Relaxed structures from a DFT study of the reaction SiH2Cl* + H* → SiH2* + HCl(g) (elimination from an adsorbed fragment; the group's Cl leaves with the other site's H) at two neighbouring atoms of a step's edge (Si-SiH2Cl and Si-H) on otherwise H-covered Si(001)-2×1 with unrebonded SB steps

They can include metastable forms and reference structures, such as a clean host or a free molecule. Learned potentials proposed many of the starting structures, and made any amorphous part.

A slab (ClH101Si205), relaxed in r2SCAN+rVV10 with the first 128 atoms held:
307
Lattice="15.3748 0 0 0 30.7495 0 0 0 22.5" pbc="T T F"
H 1.922 0.789 6
H 5.766 0.789 6
H 9.609 0.789 6
H 13.453 0.789 6
H 1.922 3.055 6
H 5.766 3.055 6
H 9.609 3.055 6
H 13.453 3.055 6
H 1.922 4.633 6
H 5.766 4.633 6
H 9.609 4.633 6
H 13.453 4.633 6
H 1.922 6.899 6
H 5.766 6.899 6
H 9.609 6.899 6
H 13.453 6.899 6
H 1.922 8.476 6
H 5.766 8.476 6
H 9.609 8.476 6
H 13.453 8.476 6
H 1.922 10.742 6
H 5.766 10.742 6
H 9.609 10.742 6
H 13.453 10.742 6
H 1.922 12.32 6
H 5.766 12.32 6
H 9.609 12.32 6
H 13.453 12.32 6
H 1.922 14.586 6
H 5.766 14.586 6
H 9.609 14.586 6
H 13.453 14.586 6
H 1.922 16.164 6
H 5.766 16.164 6
H 9.609 16.164 6
H 13.453 16.164 6
H 1.922 18.43 6
H 5.766 18.43 6
H 9.609 18.43 6
H 13.453 18.43 6
H 1.922 20.007 6
H 5.766 20.007 6
H 9.609 20.007 6
H 13.453 20.007 6
H 1.922 22.273 6
H 5.766 22.273 6
H 9.609 22.273 6
H 13.453 22.273 6
H 1.922 23.851 6
H 5.766 23.851 6
H 9.609 23.851 6
H 13.453 23.851 6
H 1.922 26.117 6
H 5.766 26.117 6
H 9.609 26.117 6
H 13.453 26.117 6
H 1.922 27.695 6
H 5.766 27.695 6
H 9.609 27.695 6
H 13.453 27.695 6
H 1.922 29.961 6
H 5.766 29.961 6
H 9.609 29.961 6
H 13.453 29.961 6
Si 1.922 1.922 6.968
Si 5.766 1.922 6.968
Si 9.609 1.922 6.968
Si 13.453 1.922 6.968
Si 1.922 5.766 6.968
Si 5.766 5.766 6.968
Si 9.609 5.766 6.968
Si 13.453 5.766 6.968
Si 1.922 9.609 6.968
Si 5.766 9.609 6.968
Si 9.609 9.609 6.968
Si 13.453 9.609 6.968
Si 1.922 13.453 6.968
Si 5.766 13.453 6.968
Si 9.609 13.453 6.968
Si 13.453 13.453 6.968
Si 1.922 17.297 6.968
Si 5.766 17.297 6.968
Si 9.609 17.297 6.968
Si 13.453 17.297 6.968
Si 1.922 21.14 6.968
Si 5.766 21.14 6.968
Si 9.609 21.14 6.968
Si 13.453 21.14 6.968
Si 1.922 24.984 6.968
Si 5.766 24.984 6.968
Si 9.609 24.984 6.968
Si 13.453 24.984 6.968
Si 1.922 28.828 6.968
Si 5.766 28.828 6.968
Si 9.609 28.828 6.968
Si 13.453 28.828 6.968
Si 0 1.922 8.327
Si 3.844 1.922 8.327
Si 7.687 1.922 8.327
Si 11.531 1.922 8.327
Si 0 5.766 8.327
Si 3.844 5.766 8.327
Si 7.687 5.766 8.327
Si 11.531 5.766 8.327
Si 0 9.609 8.327
Si 3.844 9.609 8.327
Si 7.687 9.609 8.327
Si 11.531 9.609 8.327
Si 0 13.453 8.327
Si 3.844 13.453 8.327
Si 7.687 13.453 8.327
Si 11.531 13.453 8.327
Si 0 17.297 8.327
Si 3.844 17.297 8.327
Si 7.687 17.297 8.327
Si 11.531 17.297 8.327
Si 0 21.14 8.327
Si 3.844 21.14 8.327
Si 7.687 21.14 8.327
Si 11.531 21.14 8.327
Si 0 24.984 8.327
Si 3.844 24.984 8.327
Si 7.687 24.984 8.327
Si 11.531 24.984 8.327
Si 0 28.828 8.327
Si 3.844 28.828 8.327
Si 7.687 28.828 8.327
Si 11.531 28.828 8.327
Si 0 0.002 9.624
Si 3.844 0.002 9.624
Si 7.688 0.001 9.624
Si 11.531 0.001 9.624
Si 0.003 7.686 9.625
Si 3.846 7.686 9.624
Si 7.69 7.685 9.624
Si 11.537 7.685 9.621
Si 0.002 3.843 9.745
Si 3.841 3.841 9.741
Si 7.689 3.842 9.743
Si 11.535 3.841 9.741
Si 3.865 11.513 9.72
Si 7.67 11.513 9.719
Si 11.545 11.514 9.72
Si 15.357 11.513 9.716
Si 3.855 15.375 9.681
Si 7.669 15.37 9.691
Si 11.538 15.367 9.696
Si 15.35 15.372 9.686
Si 3.876 19.22 9.681
Si 7.653 19.219 9.681
Si 11.568 19.22 9.679
Si 15.341 19.219 9.681
Si 3.864 23.066 9.686
Si 7.667 23.066 9.686
Si 11.553 23.066 9.685
Si 15.356 23.066 9.686
Si 3.861 26.924 9.714
Si 7.67 26.924 9.714
Si 11.549 26.924 9.713
Si 15.358 26.924 9.714
Si 1.922 0.021 10.932
Si 5.766 0.005 10.932
Si 9.61 0.017 10.932
Si 13.453 0.006 10.932
Si 1.925 7.667 10.933
Si 5.768 7.681 10.933
Si 9.616 7.654 10.925
Si 13.456 7.681 10.933
Si 9.612 19.22 10.947
Si 1.916 15.33 10.994
Si 9.598 15.304 11.024
Si 1.922 19.22 10.953
Si 1.922 23.111 10.994
Si 9.611 23.111 10.991
Si 9.61 26.995 11.05
Si 5.762 3.835 11.142
Si 9.616 3.831 11.143
Si 1.923 11.442 11.054
Si 9.605 11.429 11.063
Si 13.452 11.518 11.144
Si 5.756 15.403 11.086
Si 13.447 15.388 11.099
Si 5.763 19.227 11.122
Si 13.454 19.223 11.123
Si 5.765 23.056 11.099
Si 13.454 23.054 11.098
Si 5.765 26.921 11.139
Si 13.454 26.92 11.139
Si 1.922 26.994 11.052
Si 1.923 3.843 11.153
Si 13.455 3.842 11.15
Si 5.771 11.518 11.154
Si 1.914 13.383 12.334
Si 1.921 17.289 12.268
Si 9.613 17.291 12.263
Si 1.922 21.152 12.268
Si 9.611 21.153 12.265
Si 1.923 25.056 12.334
Si 9.611 25.056 12.331
Si 1.922 1.831 12.416
Si 5.765 1.823 12.41
Si 9.611 1.826 12.415
Si 13.454 1.825 12.411
Si 5.76 5.849 12.397
Si 9.624 5.837 12.401
Si 1.924 5.855 12.416
Si 13.457 5.86 12.41
Si 1.927 9.486 12.402
Si 5.778 9.494 12.424
Si 9.617 9.466 12.398
Si 13.455 9.5 12.411
Si 9.601 13.343 12.385
Si 1.922 28.949 12.399
Si 5.766 28.934 12.408
Si 9.61 28.947 12.4
Si 13.454 28.935 12.407
Si 5.749 13.508 12.481
Si 13.446 13.486 12.496
Si 5.762 17.307 12.518
Si 13.454 17.3 12.519
Si 13.454 21.147 12.52
Si 5.765 21.15 12.521
Si 5.766 24.96 12.495
Si 13.455 24.958 12.494
Si 0 1.21 13.629
Si 3.845 1.21 13.628
Si 7.687 1.21 13.627
Si 11.533 1.209 13.628
Si 7.693 6.426 13.601
Si 0.003 6.476 13.629
Si 3.849 6.471 13.628
Si 11.535 6.469 13.627
Si 7.705 8.823 13.61
Si 0.004 8.888 13.625
Si 3.848 8.883 13.629
Si 11.535 8.88 13.63
Si 0.001 29.548 13.624
Si 3.843 29.548 13.624
Si 7.688 29.548 13.624
Si 11.531 29.547 13.624
Si 7.799 17.355 13.746
Si 0.064 13.485 13.77
Si 3.765 13.491 13.766
Si 7.72 13.547 13.785
Si 11.468 13.478 13.795
Si 0.11 17.302 13.76
Si 3.732 17.303 13.762
Si 11.423 17.31 13.758
Si 0.111 21.143 13.76
Si 3.733 21.144 13.761
Si 11.421 21.148 13.759
Si 7.8 21.167 13.758
Si 0.072 24.96 13.768
Si 3.773 24.96 13.768
Si 7.76 24.974 13.766
Si 11.462 24.964 13.765
H 0.081 12.268 14.642
H 3.763 12.272 14.636
H 0.088 26.177 14.638
H 3.756 26.178 14.639
H 7.778 26.2 14.624
H 11.444 26.183 14.633
H 11.495 12.274 14.68
H 3.848 1.738 15.025
H 7.685 1.74 15.023
H 11.534 1.738 15.025
H 15.372 1.739 15.025
H 0 5.946 15.025
H 3.854 5.938 15.023
H 7.69 5.906 15.001
H 11.534 5.934 15.021
H 7.755 9.263 15.029
H 0.012 9.416 15.021
H 3.836 9.409 15.026
H 11.521 9.411 15.024
Si 0.712 15.392 14.996
Si 3.124 15.395 14.998
Si 10.818 15.404 14.994
Si 8.412 15.462 14.97
Si 0.717 19.223 14.979
Si 3.124 19.224 14.98
Si 10.815 19.23 14.978
Si 8.408 19.256 14.978
Si 0.716 23.053 14.996
Si 3.127 23.053 14.996
Si 8.406 23.072 14.995
Si 10.817 23.059 14.994
H 0.008 29.018 15.019
H 3.836 29.018 15.019
H 7.695 29.02 15.019
H 11.524 29.017 15.019
H 6.371 11.005 15.31
Si 7.233 12.173 15.609
H 0.175 15.411 16.389
H 3.663 15.407 16.39
H 7.871 15.449 16.362
H 11.336 15.431 16.393
H 0.18 19.222 16.372
H 3.661 19.222 16.373
H 7.866 19.239 16.369
H 11.353 19.228 16.371
H 0.18 23.034 16.388
H 3.664 23.034 16.389
H 7.868 23.044 16.387
H 11.354 23.038 16.387
Cl 8.95 11.523 16.559
H 6.498 13.034 16.572

A slab (H100Si205), relaxed in r2SCAN+rVV10 with the first 128 atoms held:
305
Lattice="15.3748 0 0 0 30.7495 0 0 0 22.5" pbc="T T F"
H 1.922 0.789 6
H 5.766 0.789 6
H 9.609 0.789 6
H 13.453 0.789 6
H 1.922 3.055 6
H 5.766 3.055 6
H 9.609 3.055 6
H 13.453 3.055 6
H 1.922 4.633 6
H 5.766 4.633 6
H 9.609 4.633 6
H 13.453 4.633 6
H 1.922 6.899 6
H 5.766 6.899 6
H 9.609 6.899 6
H 13.453 6.899 6
H 1.922 8.476 6
H 5.766 8.476 6
H 9.609 8.476 6
H 13.453 8.476 6
H 1.922 10.742 6
H 5.766 10.742 6
H 9.609 10.742 6
H 13.453 10.742 6
H 1.922 12.32 6
H 5.766 12.32 6
H 9.609 12.32 6
H 13.453 12.32 6
H 1.922 14.586 6
H 5.766 14.586 6
H 9.609 14.586 6
H 13.453 14.586 6
H 1.922 16.164 6
H 5.766 16.164 6
H 9.609 16.164 6
H 13.453 16.164 6
H 1.922 18.43 6
H 5.766 18.43 6
H 9.609 18.43 6
H 13.453 18.43 6
H 1.922 20.007 6
H 5.766 20.007 6
H 9.609 20.007 6
H 13.453 20.007 6
H 1.922 22.273 6
H 5.766 22.273 6
H 9.609 22.273 6
H 13.453 22.273 6
H 1.922 23.851 6
H 5.766 23.851 6
H 9.609 23.851 6
H 13.453 23.851 6
H 1.922 26.117 6
H 5.766 26.117 6
H 9.609 26.117 6
H 13.453 26.117 6
H 1.922 27.695 6
H 5.766 27.695 6
H 9.609 27.695 6
H 13.453 27.695 6
H 1.922 29.961 6
H 5.766 29.961 6
H 9.609 29.961 6
H 13.453 29.961 6
Si 1.922 1.922 6.968
Si 5.766 1.922 6.968
Si 9.609 1.922 6.968
Si 13.453 1.922 6.968
Si 1.922 5.766 6.968
Si 5.766 5.766 6.968
Si 9.609 5.766 6.968
Si 13.453 5.766 6.968
Si 1.922 9.609 6.968
Si 5.766 9.609 6.968
Si 9.609 9.609 6.968
Si 13.453 9.609 6.968
Si 1.922 13.453 6.968
Si 5.766 13.453 6.968
Si 9.609 13.453 6.968
Si 13.453 13.453 6.968
Si 1.922 17.297 6.968
Si 5.766 17.297 6.968
Si 9.609 17.297 6.968
Si 13.453 17.297 6.968
Si 1.922 21.14 6.968
Si 5.766 21.14 6.968
Si 9.609 21.14 6.968
Si 13.453 21.14 6.968
Si 1.922 24.984 6.968
Si 5.766 24.984 6.968
Si 9.609 24.984 6.968
Si 13.453 24.984 6.968
Si 1.922 28.828 6.968
Si 5.766 28.828 6.968
Si 9.609 28.828 6.968
Si 13.453 28.828 6.968
Si 0 1.922 8.327
Si 3.844 1.922 8.327
Si 7.687 1.922 8.327
Si 11.531 1.922 8.327
Si 0 5.766 8.327
Si 3.844 5.766 8.327
Si 7.687 5.766 8.327
Si 11.531 5.766 8.327
Si 0 9.609 8.327
Si 3.844 9.609 8.327
Si 7.687 9.609 8.327
Si 11.531 9.609 8.327
Si 0 13.453 8.327
Si 3.844 13.453 8.327
Si 7.687 13.453 8.327
Si 11.531 13.453 8.327
Si 0 17.297 8.327
Si 3.844 17.297 8.327
Si 7.687 17.297 8.327
Si 11.531 17.297 8.327
Si 0 21.14 8.327
Si 3.844 21.14 8.327
Si 7.687 21.14 8.327
Si 11.531 21.14 8.327
Si 0 24.984 8.327
Si 3.844 24.984 8.327
Si 7.687 24.984 8.327
Si 11.531 24.984 8.327
Si 0 28.828 8.327
Si 3.844 28.828 8.327
Si 7.687 28.828 8.327
Si 11.531 28.828 8.327
Si 0 0.001 9.624
Si 3.843 0.002 9.625
Si 7.688 0.002 9.625
Si 11.531 0.002 9.624
Si 3.833 7.685 9.623
Si 7.691 7.686 9.617
Si 11.542 7.686 9.622
Si 15.372 7.687 9.624
Si 0 3.845 9.746
Si 7.689 3.847 9.749
Si 3.839 11.519 9.697
Si 7.682 11.52 9.704
Si 11.571 11.517 9.7
Si 15.346 11.516 9.715
Si 3.862 15.369 9.69
Si 7.676 15.369 9.69
Si 11.552 15.37 9.693
Si 15.342 15.371 9.689
Si 3.879 19.216 9.685
Si 7.656 19.216 9.684
Si 11.564 19.216 9.684
Si 15.337 19.217 9.683
Si 3.864 23.064 9.688
Si 7.668 23.064 9.688
Si 11.55 23.064 9.688
Si 15.353 23.064 9.688
Si 3.861 26.922 9.716
Si 7.671 26.922 9.716
Si 11.547 26.922 9.716
Si 15.357 26.923 9.715
Si 3.846 3.848 9.753
Si 11.528 3.848 9.752
Si 1.922 0.02 10.933
Si 5.766 0.007 10.933
Si 9.609 0.022 10.933
Si 13.453 0.005 10.933
Si 1.917 7.67 10.938
Si 5.768 7.669 10.919
Si 9.611 7.663 10.925
Si 13.455 7.689 10.944
Si 1.912 11.457 11.048
Si 9.634 11.512 11.018
Si 1.915 15.328 10.988
Si 9.611 15.297 11.005
Si 1.92 19.214 10.952
Si 9.609 19.2 10.958
Si 1.921 23.105 10.995
Si 9.609 23.097 11
Si 5.751 11.558 11.087
Si 5.77 15.382 11.098
Si 13.448 15.355 11.115
Si 5.769 19.206 11.129
Si 13.451 19.204 11.128
Si 5.767 23.041 11.102
Si 13.451 23.043 11.102
Si 5.766 26.912 11.143
Si 13.452 26.912 11.143
Si 1.922 26.989 11.053
Si 9.609 26.986 11.057
Si 1.922 3.843 11.158
Si 5.774 3.847 11.165
Si 9.602 3.849 11.168
Si 13.453 3.844 11.155
Si 13.454 11.554 11.155
Si 5.701 9.548 12.325
Si 9.689 9.547 12.318
Si 1.9 13.39 12.337
Si 1.917 17.282 12.268
Si 9.618 17.26 12.267
Si 1.921 21.145 12.268
Si 9.61 21.131 12.27
Si 1.921 25.05 12.336
Si 9.608 25.043 12.34
Si 1.921 1.83 12.418
Si 5.767 1.824 12.418
Si 9.609 1.83 12.423
Si 13.453 1.824 12.413
Si 1.918 5.858 12.42
Si 5.768 5.879 12.437
Si 9.615 5.875 12.441
Si 13.455 5.864 12.414
Si 1.911 9.502 12.394
Si 13.454 9.526 12.404
Si 9.749 13.382 12.39
Si 1.922 28.947 12.398
Si 5.765 28.932 12.407
Si 9.61 28.947 12.398
Si 13.453 28.931 12.407
Si 5.757 13.47 12.493
Si 5.77 17.278 12.531
Si 13.439 17.275 12.519
Si 5.768 21.128 12.525
Si 13.449 21.13 12.522
Si 5.766 24.946 12.499
Si 13.45 24.947 12.499
Si 13.352 13.481 12.557
Si 7.697 8.965 13.368
Si -0.001 1.209 13.63
Si 3.843 1.209 13.632
Si 7.687 1.205 13.634
Si 11.534 1.209 13.631
Si 3.837 6.49 13.637
Si 11.543 6.493 13.642
Si 15.372 6.485 13.635
Si 3.835 8.899 13.616
Si 11.54 8.907 13.63
Si 15.369 8.897 13.628
Si 0 29.547 13.623
Si 3.843 29.547 13.623
Si 7.688 29.544 13.624
Si 11.531 29.547 13.624
Si 7.692 6.529 13.657
Si 7.794 13.387 13.703
Si 0.029 13.471 13.751
Si 3.76 13.471 13.766
Si 7.808 17.223 13.764
Si 11.416 17.233 13.774
Si 0.101 17.286 13.756
Si 3.73 17.285 13.759
Si 0.108 21.129 13.76
Si 3.732 21.128 13.761
Si 7.801 21.09 13.765
Si 11.419 21.108 13.766
Si 0.07 24.95 13.77
Si 3.772 24.949 13.77
Si 7.758 24.926 13.774
Si 11.458 24.939 13.775
Si 11.467 13.169 13.978
H 3.746 12.248 14.63
H 0.089 12.259 14.63
H 0.086 26.167 14.642
H 3.758 26.166 14.642
H 7.679 10.046 14.701
H 7.774 26.131 14.663
H 11.442 26.154 14.65
Si 10.871 15.25 14.943
H 3.846 1.739 15.028
H 7.684 1.736 15.03
H 11.536 1.739 15.028
H 15.371 1.739 15.026
H 3.848 5.977 15.039
H 11.535 5.961 15.037
H 15.373 5.954 15.031
H 0.011 9.423 15.024
H 3.879 9.452 15.002
H 11.478 9.454 15.015
Si 8.459 15.29 14.987
Si 0.702 15.369 14.985
Si 3.115 15.378 14.995
Si 0.714 19.205 14.975
Si 3.122 19.206 14.977
Si 8.414 19.156 14.983
Si 10.821 19.17 14.974
Si 0.715 23.039 14.994
Si 3.126 23.039 14.995
Si 8.404 23.009 14.995
Si 10.815 23.022 14.995
H 0.008 29.019 15.019
H 3.836 29.02 15.019
H 7.695 29.015 15.02
H 11.522 29.019 15.02
H 7.685 6.133 15.094
Si 7.792 11.603 15.236
H 9.03 11.416 16.029
H 6.6 11.554 16.125
H 7.886 15.298 16.367
H 0.176 15.396 16.381
H 3.655 15.392 16.386
H 11.32 15.395 16.363
H 0.18 19.212 16.369
H 3.659 19.21 16.37
H 7.874 19.179 16.374
H 11.349 19.195 16.371
H 0.18 23.027 16.388
H 3.662 23.027 16.388
H 7.869 23.008 16.389
H 11.348 23.015 16.389

A slab (H100Si205), relaxed in r2SCAN+rVV10 with the first 128 atoms held:
305
Lattice="15.3748 0 0 0 30.7495 0 0 0 22.5" pbc="T T F"
H 1.922 0.789 6
H 5.766 0.789 6
H 9.609 0.789 6
H 13.453 0.789 6
H 1.922 3.055 6
H 5.766 3.055 6
H 9.609 3.055 6
H 13.453 3.055 6
H 1.922 4.633 6
H 5.766 4.633 6
H 9.609 4.633 6
H 13.453 4.633 6
H 1.922 6.899 6
H 5.766 6.899 6
H 9.609 6.899 6
H 13.453 6.899 6
H 1.922 8.476 6
H 5.766 8.476 6
H 9.609 8.476 6
H 13.453 8.476 6
H 1.922 10.742 6
H 5.766 10.742 6
H 9.609 10.742 6
H 13.453 10.742 6
H 1.922 12.32 6
H 5.766 12.32 6
H 9.609 12.32 6
H 13.453 12.32 6
H 1.922 14.586 6
H 5.766 14.586 6
H 9.609 14.586 6
H 13.453 14.586 6
H 1.922 16.164 6
H 5.766 16.164 6
H 9.609 16.164 6
H 13.453 16.164 6
H 1.922 18.43 6
H 5.766 18.43 6
H 9.609 18.43 6
H 13.453 18.43 6
H 1.922 20.007 6
H 5.766 20.007 6
H 9.609 20.007 6
H 13.453 20.007 6
H 1.922 22.273 6
H 5.766 22.273 6
H 9.609 22.273 6
H 13.453 22.273 6
H 1.922 23.851 6
H 5.766 23.851 6
H 9.609 23.851 6
H 13.453 23.851 6
H 1.922 26.117 6
H 5.766 26.117 6
H 9.609 26.117 6
H 13.453 26.117 6
H 1.922 27.695 6
H 5.766 27.695 6
H 9.609 27.695 6
H 13.453 27.695 6
H 1.922 29.961 6
H 5.766 29.961 6
H 9.609 29.961 6
H 13.453 29.961 6
Si 1.922 1.922 6.968
Si 5.766 1.922 6.968
Si 9.609 1.922 6.968
Si 13.453 1.922 6.968
Si 1.922 5.766 6.968
Si 5.766 5.766 6.968
Si 9.609 5.766 6.968
Si 13.453 5.766 6.968
Si 1.922 9.609 6.968
Si 5.766 9.609 6.968
Si 9.609 9.609 6.968
Si 13.453 9.609 6.968
Si 1.922 13.453 6.968
Si 5.766 13.453 6.968
Si 9.609 13.453 6.968
Si 13.453 13.453 6.968
Si 1.922 17.297 6.968
Si 5.766 17.297 6.968
Si 9.609 17.297 6.968
Si 13.453 17.297 6.968
Si 1.922 21.14 6.968
Si 5.766 21.14 6.968
Si 9.609 21.14 6.968
Si 13.453 21.14 6.968
Si 1.922 24.984 6.968
Si 5.766 24.984 6.968
Si 9.609 24.984 6.968
Si 13.453 24.984 6.968
Si 1.922 28.828 6.968
Si 5.766 28.828 6.968
Si 9.609 28.828 6.968
Si 13.453 28.828 6.968
Si 0 1.922 8.327
Si 3.844 1.922 8.327
Si 7.687 1.922 8.327
Si 11.531 1.922 8.327
Si 0 5.766 8.327
Si 3.844 5.766 8.327
Si 7.687 5.766 8.327
Si 11.531 5.766 8.327
Si 0 9.609 8.327
Si 3.844 9.609 8.327
Si 7.687 9.609 8.327
Si 11.531 9.609 8.327
Si 0 13.453 8.327
Si 3.844 13.453 8.327
Si 7.687 13.453 8.327
Si 11.531 13.453 8.327
Si 0 17.297 8.327
Si 3.844 17.297 8.327
Si 7.687 17.297 8.327
Si 11.531 17.297 8.327
Si 0 21.14 8.327
Si 3.844 21.14 8.327
Si 7.687 21.14 8.327
Si 11.531 21.14 8.327
Si 0 24.984 8.327
Si 3.844 24.984 8.327
Si 7.687 24.984 8.327
Si 11.531 24.984 8.327
Si 0 28.828 8.327
Si 3.844 28.828 8.327
Si 7.687 28.828 8.327
Si 11.531 28.828 8.327
Si 0 0.001 9.624
Si 3.844 0.001 9.624
Si 7.688 0.002 9.624
Si 11.531 0.002 9.624
Si 0.003 7.684 9.622
Si 3.841 7.684 9.622
Si 7.687 7.685 9.621
Si 11.531 7.685 9.622
Si 0.002 3.842 9.743
Si 3.842 3.842 9.743
Si 7.687 3.842 9.743
Si 11.531 3.842 9.743
Si 3.864 11.516 9.722
Si 7.677 11.513 9.72
Si 11.542 11.513 9.72
Si 15.355 11.516 9.722
Si 3.88 15.359 9.71
Si 7.639 15.38 9.669
Si 11.579 15.38 9.669
Si 15.339 15.359 9.71
Si 3.875 19.219 9.68
Si 7.652 19.221 9.68
Si 11.566 19.221 9.681
Si 15.343 19.219 9.68
Si 3.863 23.066 9.686
Si 7.667 23.067 9.686
Si 11.552 23.067 9.686
Si 15.356 23.066 9.686
Si 3.86 26.923 9.714
Si 7.67 26.924 9.713
Si 11.549 26.924 9.713
Si 15.358 26.923 9.714
Si 1.922 0.019 10.932
Si 5.766 0.003 10.932
Si 9.609 0.023 10.932
Si 13.453 0.003 10.932
Si 1.922 7.663 10.933
Si 5.763 7.665 10.925
Si 9.609 7.674 10.927
Si 13.455 7.665 10.925
Si 9.609 15.428 10.89
Si 9.609 19.251 10.948
Si 1.922 15.318 11.001
Si 1.922 19.214 10.955
Si 1.922 23.107 10.995
Si 9.609 23.126 10.991
Si 9.609 27.002 11.048
Si 5.764 3.834 11.146
Si 9.609 3.84 11.147
Si 13.455 3.835 11.146
Si 1.922 11.442 11.059
Si 9.609 11.479 11.07
Si 5.762 19.215 11.12
Si 13.456 19.215 11.12
Si 5.764 23.051 11.098
Si 13.454 23.051 11.098
Si 5.765 26.918 11.139
Si 13.454 26.919 11.139
Si 1.922 26.992 11.052
Si 1.922 3.839 11.151
Si 5.776 11.501 11.152
Si 13.443 11.501 11.152
Si 5.79 15.338 11.159
Si 13.428 15.338 11.159
Si 9.609 13.533 12.198
Si 1.922 13.377 12.349
Si 1.922 17.28 12.27
Si 9.609 17.326 12.253
Si 1.922 21.146 12.268
Si 9.609 21.176 12.267
Si 1.922 25.053 12.334
Si 9.609 25.068 12.332
Si 1.922 1.828 12.416
Si 5.765 1.821 12.41
Si 9.609 1.832 12.416
Si 13.454 1.821 12.41
Si 1.922 5.85 12.414
Si 5.762 5.848 12.405
Si 13.457 5.848 12.405
Si 9.609 5.853 12.401
Si 1.922 9.482 12.402
Si 5.763 9.479 12.399
Si 9.609 9.491 12.405
Si 13.455 9.479 12.399
Si 1.922 28.947 12.399
Si 5.766 28.933 12.408
Si 13.453 28.933 12.408
Si 9.609 28.953 12.398
Si 5.762 17.294 12.521
Si 13.456 17.293 12.521
Si 5.764 21.142 12.519
Si 13.454 21.142 12.519
Si 5.764 24.956 12.494
Si 13.454 24.956 12.494
Si 5.827 13.403 12.593
Si 13.391 13.403 12.593
Si 0 1.208 13.629
Si 3.844 1.208 13.629
Si 7.687 1.211 13.628
Si 11.532 1.211 13.628
Si -0.001 6.467 13.627
Si 3.845 6.466 13.627
Si 7.685 6.456 13.616
Si 11.533 6.456 13.616
Si 0 8.877 13.623
Si 3.844 8.877 13.623
Si 7.681 8.861 13.613
Si 11.537 8.861 13.613
Si 0.001 29.546 13.624
Si 3.843 29.546 13.624
Si 7.688 29.549 13.624
Si 11.531 29.549 13.624
Si 7.794 17.349 13.745
Si 11.425 17.349 13.745
Si 0.066 13.456 13.8
Si 3.778 13.456 13.8
Si 7.928 13.486 13.805
Si 11.29 13.486 13.805
Si 0.112 17.291 13.764
Si 3.732 17.291 13.764
Si 0.111 21.136 13.761
Si 3.733 21.135 13.761
Si 7.797 21.168 13.758
Si 11.422 21.168 13.758
Si 0.071 24.955 13.769
Si 3.773 24.955 13.769
Si 7.757 24.976 13.765
Si 11.462 24.976 13.765
H 0.088 26.171 14.641
H 3.756 26.171 14.642
H 7.768 26.2 14.626
H 11.45 26.2 14.626
H 0.135 12.251 14.686
H 3.709 12.25 14.685
H 9.609 10.779 14.817
H 3.848 1.737 15.025
H 7.683 1.739 15.025
H 11.536 1.74 15.024
H 15.371 1.737 15.025
H 3.848 5.936 15.022
H 7.687 5.929 15.013
H 11.531 5.929 15.013
H 15.371 5.936 15.022
H -0.001 9.409 15.018
H 3.845 9.408 15.018
H 7.659 9.372 15.015
H 11.56 9.373 15.015
Si 9.609 12.244 15.009
Si 0.715 15.381 15.003
Si 3.129 15.381 15.003
Si 8.409 15.461 14.971
Si 10.809 15.461 14.971
Si 0.718 19.214 14.98
Si 3.126 19.214 14.98
Si 8.406 19.254 14.974
Si 10.812 19.254 14.974
Si 0.716 23.046 14.995
Si 3.128 23.046 14.995
Si 8.403 23.074 14.996
Si 10.815 23.074 14.996
H 0.008 29.016 15.019
H 3.836 29.016 15.019
H 7.697 29.02 15.019
H 11.522 29.02 15.019
H 0.186 15.412 16.398
H 3.657 15.412 16.398
H 7.865 15.434 16.361
H 11.354 15.433 16.361
H 0.181 19.216 16.373
H 3.663 19.216 16.373
H 7.867 19.241 16.366
H 11.352 19.241 16.366
H 0.18 23.028 16.388
H 3.663 23.029 16.388
H 7.867 23.052 16.389
H 11.352 23.051 16.389
H 9.609 12.5 16.48
